Relaxed point defects in WSb2O6 (P-1)

Each is one defect in a periodic cell, named by the atoms that it adds and removes. Nearby atoms may have rearranged, and its site needn't be the most stable one. Unless it was free, the lattice is the bulk crystal's, which may come from another functional.

O in place of one W atom (O49Sb16W7, charge -5, atomic moments summing to 0.8 μB), loosely relaxed in r2SCAN:
72
Lattice="-6.615 7.4343 0.0112 -3.3973 -3.0828 -9.1683 -8.326 -7.4691 0.1432" pbc="T T T"
W -8.794 -1.171 -9.104
W -16.626 -4.862 -9.012
W -5.006 -1.389 -9.047
O -9.896 -6.757 -8.801
O -10.619 -1.057 -8.686
O -7.249 -4.642 -8.647
O -5.008 -3.137 -8.566
O -8.394 0.525 -8.589
O -14.828 -4.782 -8.512
O -12.57 -3.153 -8.521
O -8.534 -6.726 -8.387
O -11.847 -8.398 -8.122
O -12.532 -5.589 -7.374
O -9.778 -4.535 -7.351
O -13.061 -0.803 -7.373
O -5.937 -0.796 -7.398
O -8.564 -1.921 -7.328
O -11.73 1.862 -7.319
O -8.942 2.84 -7.337
O -16.027 -2.061 -6.979
Sb -9.297 4.541 -6.264
Sb -6.991 -2.547 -6.177
Sb -11.161 -6.356 -6.076
Sb -10.358 -3.035 -6.104
Sb -13.713 0.622 -6.078
Sb -6.277 0.738 -6.113
Sb -14.473 -2.71 -5.956
Sb -10.311 1.144 -5.993
O -4.503 0.477 -5.235
O -11.187 -4.613 -5.097
O -8.644 -3.245 -5.102
O -7.129 -0.818 -5.148
O -11.983 0.426 -5.075
O -14.42 -0.934 -5.008
O -10.395 2.823 -4.958
O -7.754 4.033 -5.033
O -6.345 -3.342 -4.153
O -8.16 -5.958 -3.98
O -7.169 1.391 -3.973
O -11.364 -2.304 -3.854
O -3.77 -2.231 -3.918
O -9.767 0.114 -3.866
O -10.563 -7.335 -3.803
O -13.844 -3.723 -3.823
Sb -7.865 -4.208 -3.065
Sb -4.717 -3.844 -3.104
Sb -11.462 -0.522 -2.955
Sb -7.996 -0.17 -2.971
Sb -7.2 3.127 -2.976
Sb -12.123 -3.911 -2.861
Sb -3.855 -0.528 -2.928
Sb -8.83 -7.501 -2.845
O -6.173 -5.022 -2.357
O -5.705 2.367 -1.768
O -5.231 -2.385 -1.723
O -2.381 -1.224 -1.704
O -8.369 1.338 -1.694
O -12.782 -2.475 -1.562
O -10.05 -1.253 -1.642
O -9.358 -6.054 -1.533
O -10.77 1.591 -0.73
O -7.792 -1.934 -0.54
O -3.586 1.562 -0.454
O -9.105 3.721 -0.477
O -10.005 -3.729 -0.445
O -13.454 -0.162 -0.393
O -5.786 -0.089 -0.45
O -6.867 5.278 -0.406
W -9.524 -2.042 -0.004
W -8.672 5.391 0.031
W -5.726 -1.892 0.062
W -9.23 1.645 0.051

Sb in place of one O atom (O47Sb17W8, charge +1), loosely relaxed in r2SCAN:
72
Lattice="-6.615 7.4343 0.0112 -3.3973 -3.0828 -9.1683 -8.326 -7.4691 0.1432" pbc="T T T"
W -9.06 -4.824 -9.085
W -5.182 -1.368 -9.051
W -9.763 -8.497 -9.031
W -8.86 -1.041 -8.988
O -7.279 -4.932 -8.574
O -5.101 -3.09 -8.564
O -10.614 -1.063 -8.615
O -8.438 0.677 -8.631
O -11.48 -8.49 -8.474
O -9.268 -6.845 -8.512
O -14.793 -4.777 -8.506
O -12.592 -3.029 -8.497
O -12.993 -0.415 -7.599
O -11.575 1.838 -7.493
O -8.973 2.953 -7.509
O -15.734 -1.862 -7.355
O -8.34 -1.814 -7.352
O -5.521 -0.699 -7.352
O -12.51 -5.5 -7.327
O -9.719 -4.522 -7.331
Sb -13.409 1.219 -6.323
Sb -10.349 -3.012 -6.079
Sb -9.407 4.376 -6.111
Sb -6.942 -2.699 -6.002
Sb -6.381 0.672 -6.001
Sb -10.163 1.079 -5.983
Sb -11.253 -6.328 -5.872
Sb -14.171 -3.427 -5.771
Sb -15.183 -0.836 -5.649
O -11.904 0.519 -5.186
O -7.725 3.743 -5.241
O -8.645 -3.269 -5.092
O -4.628 0.615 -5.072
O -10.337 2.876 -5.141
O -11.212 -4.526 -5.038
O -7.007 -0.96 -5.03
O -6.396 -3.689 -3.976
O -3.888 -2.19 -3.963
O -8.115 -6.072 -3.862
O -11.333 -2.257 -3.894
O -9.712 0.115 -3.926
O -7.146 1.306 -3.925
O -13.778 -3.836 -3.804
O -10.821 -7.023 -3.676
Sb -8.094 -4.297 -3
Sb -4.64 -3.81 -3.021
Sb -4.109 -0.437 -3.006
Sb -11.996 -3.858 -2.855
Sb -11.388 -0.503 -2.948
Sb -8.015 -0.234 -2.91
Sb -7.208 3.01 -2.878
Sb -9.101 -7.525 -2.751
O -2.523 -1.079 -1.705
O -8.464 1.404 -1.697
O -5.717 2.344 -1.682
O -6.673 -4.981 -1.635
O -12.732 -2.376 -1.607
O -5.313 -2.389 -1.649
O -9.958 -1.197 -1.611
O -9.371 -6.007 -1.491
O -8.963 3.761 -0.698
O -6.82 5.519 -0.641
O -10.992 1.711 -0.537
O -9.894 -3.703 -0.387
O -7.667 -1.989 -0.406
O -13.184 0.024 -0.405
O -5.65 -0.022 -0.405
O -3.501 1.731 -0.441
W -8.556 5.411 -0.123
W -9.284 1.734 0.041
W -9.427 -2.035 0.057
W -13.122 -1.707 0.116

Sb in place of one O atom (O47Sb17W8, charge +3), loosely relaxed in r2SCAN:
72
Lattice="-6.615 7.4343 0.0112 -3.3973 -3.0828 -9.1683 -8.326 -7.4691 0.1432" pbc="T T T"
W -5.163 -1.373 -9.064
W -9.736 -8.466 -9.004
W -8.825 -1.01 -8.945
O -10.589 -0.996 -8.658
O -7.311 -4.865 -8.553
O -14.774 -4.631 -8.595
O -5.105 -3.094 -8.581
O -12.529 -3.049 -8.566
O -8.38 0.701 -8.597
O -11.463 -8.448 -8.495
O -9.205 -6.821 -8.529
O -15.675 -1.937 -7.482
O -13.026 -0.568 -7.508
O -9.727 -4.506 -7.354
O -5.492 -0.714 -7.357
O -8.586 3.122 -7.355
O -12.53 -5.457 -7.315
O -8.326 -1.759 -7.345
O -11.763 1.904 -7.333
Sb -14.934 -3.571 -6.591
Sb -13.403 1.11 -6.471
Sb -10.407 -3.088 -6.051
Sb -6.285 0.674 -6.028
Sb -11.15 -6.363 -5.893
Sb -6.97 -2.683 -5.946
Sb -10.197 1.022 -5.88
Sb -9.666 4.526 -5.857
O -11.99 0.475 -5.172
O -8.677 -3.228 -5.06
O -4.539 0.574 -5.086
O -7.828 4.41 -5.112
O -11.126 -4.611 -4.997
O -6.972 -0.923 -5.021
O -10.264 2.811 -5.036
Sb -13.526 -1.859 -4.703
O -6.426 -3.66 -3.954
O -3.899 -2.281 -3.963
O -7.164 1.43 -3.988
O -8.132 -6.007 -3.889
O -11.62 -2.167 -3.941
O -9.725 0.116 -3.927
O -10.641 -7.305 -3.842
O -13.805 -3.697 -3.785
Sb -4.003 -0.475 -3.073
Sb -8.132 -4.261 -2.975
Sb -7.961 -0.158 -2.957
Sb -4.747 -3.884 -2.893
Sb -7.238 3.117 -2.919
Sb -8.919 -7.467 -2.791
Sb -11.34 -0.466 -2.783
Sb -12.197 -4.045 -2.587
O -5.292 -2.335 -1.665
O -9.881 -1.263 -1.676
O -2.52 -1.174 -1.687
O -8.453 1.455 -1.715
O -5.614 2.495 -1.744
O -6.614 -4.965 -1.649
O -12.725 -2.375 -1.596
O -9.394 -5.979 -1.512
O -10.961 1.665 -0.559
O -9.008 3.754 -0.567
O -13.321 0.015 -0.482
O -3.498 1.747 -0.461
O -9.947 -3.699 -0.363
O -7.652 -2.038 -0.408
O -5.683 0.034 -0.426
O -6.828 5.456 -0.378
W -8.657 5.446 -0.092
W -9.26 1.716 0.017
W -9.431 -2.053 0.069
W -13.248 -1.668 0.107
W -5.721 -1.684 0.058

Sb in place of one O atom (O47Sb17W8, charge +5), loosely relaxed in r2SCAN:
72
Lattice="-6.615 7.4343 0.0112 -3.3973 -3.0828 -9.1683 -8.326 -7.4691 0.1432" pbc="T T T"
W -5.22 -1.429 -9.057
W -9.783 -8.485 -8.968
W -8.92 -1.013 -9.047
O -11.507 -8.458 -8.484
O -9.202 -6.84 -8.456
O -7.338 -4.986 -8.491
O -14.801 -4.714 -8.539
O -5.132 -3.139 -8.542
O -10.666 -1.059 -8.548
O -8.431 0.632 -8.525
O -12.561 -3.04 -8.448
O -13.108 -0.545 -7.454
O -15.769 -1.926 -7.399
O -12.543 -5.5 -7.3
O -9.717 -4.564 -7.321
O -8.523 -1.956 -7.257
O -5.54 -0.759 -7.33
O -11.843 1.878 -7.293
O -8.581 3.074 -7.309
Sb -7.085 -6.166 -6.748
Sb -15.093 -3.593 -6.543
Sb -10.082 -2.992 -6.244
Sb -6.217 0.742 -6.079
Sb -6.898 -2.594 -5.962
Sb -10.292 1.069 -5.991
Sb -11.12 -6.217 -5.904
Sb -9.768 4.527 -5.876
Sb -12.579 -1.664 -5.651
O -12.027 0.227 -5.216
O -11.14 -4.391 -5.065
O -6.991 -0.82 -5.061
O -4.499 0.62 -5.078
O -10.457 2.816 -5.07
O -7.959 4.298 -5.054
O -8.589 -3.187 -5.01
O -3.918 -2.261 -3.985
O -7.179 1.524 -4.047
O -8.137 -5.944 -3.899
O -13.77 -3.665 -3.867
O -6.397 -3.619 -3.916
O -9.703 0.152 -3.944
O -10.642 -7.247 -3.792
O -11.504 -2.052 -3.819
Sb -4.022 -0.42 -3.127
Sb -7.893 -0.092 -3.081
Sb -7.152 3.309 -3.124
Sb -8.092 -4.214 -2.956
Sb -12.028 -3.863 -2.976
Sb -4.687 -3.91 -2.954
Sb -8.894 -7.424 -2.85
Sb -11.266 -0.331 -2.744
O -5.271 -2.39 -1.655
O -2.57 -1.224 -1.657
O -8.557 1.357 -1.692
O -6.639 -4.983 -1.601
O -9.922 -1.259 -1.594
O -5.803 2.399 -1.634
O -9.443 -6.08 -1.486
O -12.758 -2.431 -1.523
O -11 1.643 -0.494
O -9.008 3.715 -0.547
O -9.976 -3.739 -0.352
O -7.694 -2.057 -0.394
O -13.314 -0.02 -0.426
O -5.724 -0.048 -0.401
O -3.564 1.664 -0.362
O -6.847 5.423 -0.323
W -8.702 5.418 -0.101
W -5.878 -1.771 -0.047
W -9.262 1.659 -0.047
W -9.562 -2.082 0.095
W -13.291 -1.735 0.058

Sb in place of one O atom (O47Sb17W8, charge +4, atomic moments summing to 0.6 μB), loosely relaxed in r2SCAN:
72
Lattice="-6.615 7.4343 0.0112 -3.3973 -3.0828 -9.1683 -8.326 -7.4691 0.1432" pbc="T T T"
W -5.161 -1.371 -9.061
W -9.742 -8.455 -9.021
W -8.824 -1.013 -8.935
O -10.589 -0.993 -8.657
O -7.313 -4.854 -8.564
O -14.779 -4.636 -8.576
O -12.528 -3.056 -8.559
O -5.11 -3.087 -8.571
O -8.385 0.69 -8.562
O -11.471 -8.444 -8.514
O -9.21 -6.819 -8.541
O -15.688 -1.933 -7.497
O -13.019 -0.584 -7.491
O -9.724 -4.511 -7.36
O -5.506 -0.704 -7.363
O -12.53 -5.476 -7.323
O -8.335 -1.789 -7.347
O -11.776 1.904 -7.329
O -8.562 3.102 -7.349
Sb -15.025 -3.605 -6.654
Sb -13.414 1.097 -6.46
Sb -10.371 -3.09 -6.072
Sb -6.261 0.694 -6.018
Sb -11.137 -6.346 -5.904
Sb -6.947 -2.669 -5.95
Sb -10.213 1.037 -5.884
Sb -9.694 4.55 -5.829
O -12 0.477 -5.154
O -8.653 -3.234 -5.066
O -4.52 0.576 -5.081
O -7.848 4.387 -5.128
O -11.126 -4.592 -5.004
O -6.979 -0.898 -5.037
O -10.292 2.823 -5.035
Sb -13.463 -1.898 -4.714
O -6.417 -3.647 -3.958
O -3.898 -2.275 -3.957
O -7.142 1.433 -3.982
O -8.128 -6.003 -3.914
O -11.626 -2.134 -3.875
O -9.709 0.138 -3.92
O -10.635 -7.31 -3.841
O -13.786 -3.665 -3.756
Sb -3.997 -0.467 -3.071
Sb -8.129 -4.249 -3.005
Sb -7.939 -0.157 -2.962
Sb -4.74 -3.892 -2.899
Sb -7.244 3.11 -2.903
Sb -8.919 -7.452 -2.817
Sb -11.303 -0.402 -2.771
Sb -12.182 -4.086 -2.569
O -6.616 -4.98 -1.663
O -5.289 -2.336 -1.669
O -9.88 -1.252 -1.669
O -2.504 -1.175 -1.687
O -8.438 1.46 -1.708
O -5.609 2.498 -1.741
O -9.412 -6.023 -1.524
O -12.709 -2.424 -1.53
O -10.953 1.668 -0.555
O -9.015 3.765 -0.567
O -13.326 -0.005 -0.486
O -3.497 1.757 -0.461
O -9.945 -3.704 -0.388
O -7.66 -2.033 -0.413
O -5.693 0.032 -0.437
O -6.83 5.455 -0.356
W -8.697 5.45 -0.077
W -5.743 -1.683 0.036
W -9.254 1.704 0.027
W -9.443 -2.059 0.066
W -13.291 -1.691 0.078

Sb in place of one W atom (O48Sb17W7, charge -1), loosely relaxed in r2SCAN:
72
Lattice="-6.615 7.4343 0.0112 -3.3973 -3.0828 -9.1683 -8.326 -7.4691 0.1432" pbc="T T T"
W -8.945 -1.147 -9.068
W -9.755 -8.546 -8.988
W -16.605 -4.883 -9.016
O -5.047 -3.089 -8.6
O -10.673 -0.99 -8.563
O -8.401 0.593 -8.637
O -11.486 -8.462 -8.521
O -9.186 -6.848 -8.549
O -14.817 -4.816 -8.533
O -7.256 -4.7 -8.538
O -12.531 -3.118 -8.537
O -5.564 -0.706 -7.451
O -8.377 -1.859 -7.393
O -13.069 -0.741 -7.378
O -11.688 1.865 -7.37
O -8.927 2.916 -7.393
O -12.559 -5.544 -7.332
O -9.79 -4.567 -7.276
O -15.824 -1.865 -7.328
Sb -10.345 -3.023 -6.076
Sb -6.963 -2.617 -6.071
Sb -6.237 0.74 -6.113
Sb -10.276 1.127 -6.076
Sb -9.522 4.429 -6.103
Sb -11.155 -6.313 -5.981
Sb -14.434 -2.632 -5.98
Sb -13.678 0.725 -6.038
O -4.512 0.589 -5.151
O -7.774 4.231 -5.162
O -8.617 -3.216 -5.083
O -14.453 -0.871 -5.054
O -6.985 -0.857 -5.126
O -11.94 0.507 -5.077
O -10.293 2.868 -5.098
O -11.151 -4.559 -5.029
O -6.356 -3.665 -3.952
O -3.846 -2.243 -3.989
O -7.183 1.462 -3.97
O -10.559 -7.339 -3.853
O -8.037 -5.994 -3.913
O -13.847 -3.659 -3.883
O -11.348 -2.24 -3.885
O -9.694 0.125 -3.897
Sb -8.026 -4.242 -2.976
Sb -4.624 -3.808 -2.969
Sb -11.37 -0.475 -2.964
Sb -3.903 -0.505 -2.985
Sb -7.177 3.216 -3.02
Sb -8.833 -7.558 -2.896
Sb -12.112 -3.832 -2.914
Sb -7.95 -0.099 -2.948
O -5.229 -2.269 -1.754
O -2.453 -1.24 -1.708
O -5.789 2.462 -1.706
O -9.392 -6.065 -1.584
O -6.637 -5.03 -1.63
O -12.805 -2.385 -1.59
O -9.986 -1.251 -1.605
O -8.531 1.393 -1.646
O -7.705 -2.085 -0.459
O -5.833 0.087 -0.517
O -11.002 1.597 -0.457
O -3.526 1.649 -0.517
O -9.123 3.706 -0.502
O -9.937 -3.745 -0.439
O -6.867 5.383 -0.445
O -13.274 -0.034 -0.339
W -9.49 -2.071 0.03
W -1.808 1.683 0.003
W -8.686 5.384 -0.012
Sb -5.738 -1.776 0.07
W -9.277 1.667 0.079

W in place of one O atom (O47Sb16W9, charge +2), loosely relaxed in r2SCAN:
72
Lattice="-6.615 7.4343 0.0112 -3.3973 -3.0828 -9.1683 -8.326 -7.4691 0.1432" pbc="T T T"
W -9.054 -4.735 -9.073
W -5.247 -1.365 -9.092
W -8.913 -1.06 -9.083
W -9.818 -8.406 -8.746
O -10.69 -1.01 -8.702
O -8.428 0.713 -8.715
O -14.808 -4.734 -8.583
O -7.299 -4.708 -8.589
O -12.568 -3.103 -8.64
O -5.12 -3.081 -8.595
O -9.205 -6.731 -8.536
O -11.591 -8.404 -8.437
O -13.108 -0.726 -7.475
O -8.941 3.025 -7.503
O -12.541 -5.536 -7.371
O -9.764 -4.434 -7.395
O -8.394 -1.689 -7.443
O -5.654 -0.687 -7.437
O -11.636 1.848 -7.416
O -15.821 -1.971 -7.307
Sb -6.294 0.773 -6.071
Sb -9.508 4.427 -6.103
Sb -11.186 -6.345 -5.965
Sb -10.512 -2.985 -6.036
Sb -13.608 0.567 -6.002
Sb -10.17 1.109 -6.035
Sb -14.374 -2.743 -5.92
Sb -7.082 -2.642 -5.935
O -11.804 0.308 -5.167
O -4.537 0.529 -5.157
O -7.771 4.152 -5.169
O -11.212 -4.603 -5.063
O -8.8 -3.094 -5.11
O -7.02 -0.822 -5.08
O -10.327 2.859 -5.088
O -14.385 -0.972 -5.039
O -9.57 -0.014 -4.054
O -11.343 -2.353 -3.981
O -7.151 1.462 -4.015
O -13.869 -3.66 -3.906
O -6.552 -3.395 -3.924
O -3.849 -2.259 -3.934
O -10.631 -7.297 -3.832
O -7.274 -6.078 -3.406
Sb -11.21 -0.62 -3.102
Sb -4.019 -0.444 -3.062
Sb -4.831 -3.725 -3.045
Sb -7.861 -0.146 -3.019
Sb -7.223 3.21 -3.05
Sb -12.164 -3.898 -2.887
Sb -9.127 -7.813 -2.605
Sb -8.047 -4.346 -2.619
W -12.624 1.34 -1.889
O -8.583 1.41 -1.757
O -5.771 2.475 -1.761
O -12.75 -2.333 -1.656
O -5.228 -2.287 -1.667
O -9.912 -1.324 -1.708
O -2.451 -1.12 -1.744
O -9.372 -6.097 -1.562
O -13.272 0.021 -0.578
O -11.019 1.597 -0.612
O -9.131 3.765 -0.558
O -6.882 5.461 -0.557
O -7.661 -2.072 -0.454
O -5.764 0.066 -0.486
O -3.556 1.696 -0.538
O -9.936 -3.739 -0.442
W -9.41 -2.065 -0.002
W -9.253 1.682 -0.013
W -8.604 5.383 0.023
W -13.131 -1.799 0.129

W in place of one O atom (O47Sb16W9, charge +4), loosely relaxed in r2SCAN:
72
Lattice="-6.615 7.4343 0.0112 -3.3973 -3.0828 -9.1683 -8.326 -7.4691 0.1432" pbc="T T T"
W -8.901 -1.065 -9.056
W -9.79 -8.678 -9.019
W -12.685 -1.17 -9.034
W -13.148 -5.241 -8.946
O -7.367 -4.696 -8.901
W -9.2 -5.012 -8.808
O -5.058 -3.176 -8.692
O -8.267 0.64 -8.677
O -11.511 -8.526 -8.551
O -10.602 -0.811 -8.573
O -9.246 -6.872 -8.543
O -14.806 -4.591 -8.493
O -12.22 -3.053 -8.496
O -5.535 -0.835 -7.471
O -11.781 1.926 -7.456
O -8.353 -1.822 -7.43
O -8.903 2.927 -7.436
O -12.383 -5.664 -7.348
O -15.912 -1.93 -7.267
O -12.998 -0.723 -7.298
O -9.672 -4.568 -7.134
Sb -6.029 0.72 -6.285
Sb -7.027 -2.71 -6.168
Sb -10.392 1.106 -6.19
Sb -9.387 4.514 -6.245
Sb -14.423 -2.656 -5.928
Sb -13.757 0.757 -5.872
Sb -10.963 -6.395 -5.815
Sb -10.461 -2.943 -5.826
O -6.923 -0.864 -5.243
O -4.397 0.454 -5.163
O -10.309 2.88 -5.185
O -7.766 4.206 -5.13
O -8.637 -3.068 -5.013
O -14.476 -0.891 -4.994
O -11.965 0.608 -5.003
O -11.144 -4.614 -4.937
O -9.633 -0.008 -4.119
O -7.118 1.492 -4.149
O -6.321 -3.715 -4.022
O -3.899 -2.268 -3.988
O -10.515 -7.345 -3.861
O -7.985 -6.028 -3.924
O -11.24 -2.318 -3.854
O -13.837 -3.599 -3.815
Sb -7.787 -0.224 -3.562
Sb -11.098 3.373 -3.379
Sb -3.853 -0.513 -3.081
Sb -7.162 3.175 -3.039
Sb -8.756 -7.617 -2.897
Sb -7.943 -4.265 -2.923
Sb -11.216 -0.548 -2.936
Sb -12.113 -3.913 -2.847
O -2.374 -1.328 -1.832
O -5.745 2.392 -1.735
O -9.382 -6.096 -1.624
O -6.572 -5.103 -1.632
O -12.627 -2.316 -1.589
O -9.688 -1.312 -1.579
O -8.431 1.19 -1.495
O -6.793 -2.242 -1.284
W -7.844 -0.654 -0.873
O -3.536 1.558 -0.545
O -9.144 3.667 -0.529
O -6.818 5.319 -0.515
O -10.007 -3.798 -0.433
O -13.319 -0.025 -0.386
O -6.033 0.026 -0.351
O -10.975 1.542 -0.329
W -1.808 1.635 -0.069
W -8.698 5.475 -0.078
W -13.334 -1.823 0.086

W in place of one O atom (O47Sb16W9, charge +6), loosely relaxed in r2SCAN:
72
Lattice="-6.615 7.4343 0.0112 -3.3973 -3.0828 -9.1683 -8.326 -7.4691 0.1432" pbc="T T T"
W -5.197 -1.343 -9.11
W -12.971 -5.108 -9.002
W -16.668 -4.76 -8.953
W -8.831 -1.008 -9.003
W -9.709 -8.521 -8.918
O -5.054 -3.064 -8.652
O -10.6 -0.952 -8.718
O -12.396 -3.072 -8.594
O -8.35 0.673 -8.584
O -11.421 -8.387 -8.485
O -7.347 -4.909 -8.548
O -14.733 -4.681 -8.522
O -9.003 -6.855 -8.447
O -13.144 -0.535 -7.678
O -9.701 -4.525 -7.436
O -15.693 -1.875 -7.363
O -8.351 -1.822 -7.448
O -5.532 -0.694 -7.435
O -11.913 1.818 -7.364
O -12.426 -5.5 -7.327
O -8.779 2.994 -7.346
Sb -7.358 -6.278 -6.992
Sb -14.735 -3.23 -6.216
Sb -10.389 -3.13 -6.122
Sb -6.256 0.782 -6.114
Sb -10.365 0.986 -5.96
Sb -9.732 4.455 -5.97
Sb -7.032 -2.644 -5.911
Sb -11.09 -6.404 -5.813
O -12.103 0.004 -5.336
O -8.733 -3.149 -5.056
O -7.092 -0.786 -5.141
O -4.533 0.523 -5.12
O -10.539 2.787 -5.119
O -7.953 4.35 -5.099
O -11.122 -4.61 -5.014
W -13.124 -1.413 -4.685
O -14.608 -0.486 -4.463
O -7.123 1.537 -4.052
O -3.913 -2.278 -4.034
O -9.77 0.249 -3.926
O -6.501 -3.484 -3.778
O -13.744 -3.106 -3.846
O -11.477 -2.039 -3.763
O -10.691 -7.262 -3.744
Sb -7.923 -0.102 -3.157
Sb -4.132 -0.469 -3.149
Sb -4.674 -3.885 -2.997
Sb -7.337 3.126 -2.843
Sb -12.215 -3.864 -2.662
Sb -11.23 -0.33 -2.582
Sb -9.19 -7.703 -2.498
Sb -8.022 -3.84 -2.485
O -8.423 1.539 -1.808
O -5.635 2.6 -1.815
O -5.183 -2.348 -1.675
O -2.533 -1.124 -1.672
O -9.331 -5.9 -1.607
O -6.603 -4.902 -1.579
O -9.795 -1.224 -1.617
O -12.685 -2.317 -1.468
O -9.02 3.778 -0.66
O -7.64 -2.225 -0.569
O -10.941 1.525 -0.607
O -5.772 0.028 -0.536
O -3.502 1.714 -0.539
O -9.941 -3.683 -0.393
O -6.839 5.431 -0.384
O -13.27 0.038 -0.342
W -5.888 -1.684 -0.096
W -9.228 1.674 -0.046
W -8.659 5.406 -0.041

W in place of one O atom (O47Sb16W9, charge +8), loosely relaxed in r2SCAN:
72
Lattice="-6.615 7.4343 0.0112 -3.3973 -3.0828 -9.1683 -8.326 -7.4691 0.1432" pbc="T T T"
W -4.898 -1.375 -9.054
W -11.926 2.31 -9.072
W -12.762 -5.189 -8.993
W -16.061 -1.131 -8.946
W -8.239 2.224 -8.918
O -11.434 -8.614 -8.568
O -7.314 -4.808 -8.636
O -12.596 -3.139 -8.594
O -5.16 -3.095 -8.581
O -10.622 -1.204 -8.596
O -9.224 -6.845 -8.488
O -14.839 -4.814 -8.509
O -8.385 0.527 -8.445
O -15.781 -2.046 -7.475
O -9.689 -4.457 -7.419
O -8.469 -1.948 -7.369
O -13.007 -0.776 -7.411
O -8.911 3.003 -7.424
O -5.692 -0.848 -7.331
O -11.671 1.921 -7.32
O -12.455 -5.469 -7.202
Sb -10.228 -2.875 -6.358
Sb -13.904 0.594 -6.347
Sb -6.835 -2.38 -6.209
Sb -6.255 0.864 -6.084
Sb -9.537 4.478 -6.065
Sb -11.027 -6.391 -5.884
Sb -14.303 -2.719 -5.822
Sb -10.323 1.126 -5.827
O -8.642 -3.012 -5.062
O -14.485 -0.875 -5.145
O -7.055 -0.723 -5.127
O -4.495 0.641 -5.115
O -7.775 4.254 -5.132
O -10.181 2.897 -4.967
O -10.689 -4.645 -4.932
O -12.255 0.837 -4.934
O -4.008 -2.094 -4.097
O -7.198 1.504 -4.031
O -8.065 -5.815 -3.926
O -9.811 0.055 -3.9
O -10.664 -7.284 -3.837
O -13.93 -3.552 -3.815
O -11.199 -2.526 -3.69
Sb -9.412 -3.965 -3.496
O -5.806 -4.379 -3.267
Sb -4.152 -0.287 -3.252
W -13.044 1.428 -3.271
Sb -7.367 3.266 -3.155
Sb -7.956 -0.132 -3.072
Sb -3.927 -3.534 -2.736
Sb -11.251 -0.823 -2.735
Sb -9.253 -7.889 -2.565
Sb -12.424 -3.927 -2.595
O -2.467 -1.313 -1.757
O -5.246 -2.417 -1.668
O -8.596 1.382 -1.72
O -5.804 2.594 -1.656
O -9.843 -1.367 -1.568
O -9.613 -6.17 -1.538
O -12.777 -2.223 -1.532
O -13.319 1.128 -1.45
O -5.765 -0.033 -0.581
O -10.995 1.771 -0.526
O -6.777 5.512 -0.455
O -7.656 -2.162 -0.36
O -3.596 1.695 -0.416
O -8.96 3.728 -0.425
O -9.935 -3.79 -0.24
W -5.338 1.72 -0.061
W -5.64 -1.815 0.032
W -8.992 1.642 0.066

W in place of one O atom (O47Sb16W9, charge -2), loosely relaxed in r2SCAN:
72
Lattice="-6.615 7.4343 0.0112 -3.3973 -3.0828 -9.1683 -8.326 -7.4691 0.1432" pbc="T T T"
W -5.205 -1.258 -9.125
W -8.872 -1.175 -9.077
W -12.108 2.426 -9.12
W -16.656 -4.943 -9.016
W -9.788 -8.51 -8.809
O -12.683 -3.111 -8.656
O -10.732 -1.125 -8.686
O -8.538 0.66 -8.701
O -14.831 -4.864 -8.582
O -7.342 -4.801 -8.618
O -5.229 -3.069 -8.644
O -9.306 -6.78 -8.546
O -11.58 -8.499 -8.445
O -8.397 -1.726 -7.385
O -13.143 -0.748 -7.418
O -5.599 -0.7 -7.376
O -11.655 1.922 -7.368
O -8.908 2.92 -7.414
O -12.597 -5.509 -7.317
O -9.803 -4.521 -7.322
O -15.812 -1.958 -7.25
Sb -10.166 1.174 -6.182
Sb -11.116 -6.201 -6.116
Sb -10.348 -2.973 -6.082
Sb -6.225 0.778 -6.127
Sb -13.604 0.588 -5.958
Sb -9.568 4.511 -6.041
Sb -14.422 -2.725 -5.93
Sb -6.914 -2.646 -5.843
O -11.776 0.323 -5.201
O -4.477 0.672 -5.164
O -11.153 -4.536 -5.078
O -8.66 -3.149 -5.084
O -10.315 2.848 -5.106
O -7.81 4.248 -5.107
O -14.359 -0.969 -5.008
O -6.915 -0.803 -5.035
O -3.889 -2.072 -4.321
O -9.528 -0.075 -4.078
O -11.36 -2.319 -3.983
O -7.209 1.514 -4.008
O -13.878 -3.667 -3.883
O -6.341 -3.459 -3.924
O -10.547 -7.25 -3.833
O -7.357 -6.059 -3.495
Sb -4.002 -0.426 -3.299
Sb -11.203 -0.565 -3.15
Sb -7.862 -0.093 -3
Sb -7.214 3.232 -2.985
Sb -4.541 -3.993 -2.927
Sb -12.163 -3.851 -2.874
Sb -9.124 -7.825 -2.562
Sb -7.851 -4.24 -2.649
W -12.685 1.286 -1.97
O -2.46 -1.214 -1.804
O -8.682 1.396 -1.771
O -5.803 2.404 -1.77
O -5.371 -2.376 -1.67
O -9.951 -1.375 -1.741
O -9.415 -6.114 -1.561
O -12.813 -2.37 -1.65
O -11.093 1.655 -0.568
O -13.217 -0.006 -0.45
O -5.749 0.021 -0.45
O -3.574 1.785 -0.505
O -6.888 5.528 -0.514
O -9.914 -3.759 -0.38
O -7.712 -1.997 -0.403
O -9.065 3.749 -0.447
W -9.546 -1.928 0.027
W -5.776 -1.767 0.003
W -9.23 1.786 0.011
